Relaxed structures: SNF3

In SNF3, every N atom was replaced by P or As. Each began in the structure of SNF3, and the atoms and the lattice relaxed within its symmetry.

SNF3 (Pnma), relaxed in r2SCAN+D3(BJ) (VASP):
{"group": "Pnma", "cell": {"a": 7.007, "b": 6.023, "c": 6.736}, "sites": [["F", "4c", 0.1117, 0.25, 0.2278], ["F", "8d", 0.1881, 0.5604, 0.5213], ["N", "4c", 0.0191, 0.25, 0.8537], ["S", "4c", 0.162, 0.25, 0.0013]]}

SNF3 (Pnma), relaxed in rev-vdW-DF2 (Quantum ESPRESSO):
{"group": "Pnma", "cell": {"a": 7.258, "b": 6.218, "c": 6.918}, "sites": [["F", "4c", 0.1148, 0.25, 0.2284], ["F", "8d", 0.1889, 0.5628, 0.5227], ["N", "4c", 0.0227, 0.25, 0.8576], ["S", "4c", 0.163, 0.25, 0.0032]]}

SPF3 (Pnma), relaxed in rev-vdW-DF2 (Quantum ESPRESSO):
{"group": "Pnma", "cell": {"a": 8.372, "b": 7.666, "c": 5.998}, "sites": [["F", "4c", 0.1416, 0.25, 0.3424], ["F", "8d", 0.1971, 0.5972, 0.5919], ["P", "4c", 0.0025, 0.25, 0.8636], ["S", "4c", 0.1649, 0.25, 0.0708]]}

SAsF3 (Pnma), unstable to distortion according to a learned potential, relaxed in r2SCAN+D3(BJ) (VASP):
{"group": "Pnma", "cell": {"a": 6.256, "b": 8.139, "c": 7.95}, "sites": [["As", "4c", 0.0816, 0.75, 0.1231], ["F", "4c", 0.1508, 0.25, 0.2311], ["F", "8d", 0.1517, 0.6093, 0.5349], ["S", "4c", 0.1655, 0.25, 0.0289]]}

SAsF3 (Pnma), unstable to distortion according to a learned potential, relaxed in rev-vdW-DF2 (Quantum ESPRESSO) (doubtful: it relaxed to a cell whose proportions differ from the given one's by over 8%):
{"group": "Pnma", "cell": {"a": 5.987, "b": 8.538, "c": 8.256}, "sites": [["As", "4c", 0.1167, 0.75, 0.1323], ["F", "4c", 0.1279, 0.25, 0.2176], ["F", "8d", 0.1582, 0.6131, 0.5267], ["S", "4c", 0.1457, 0.25, 0.0196]]}
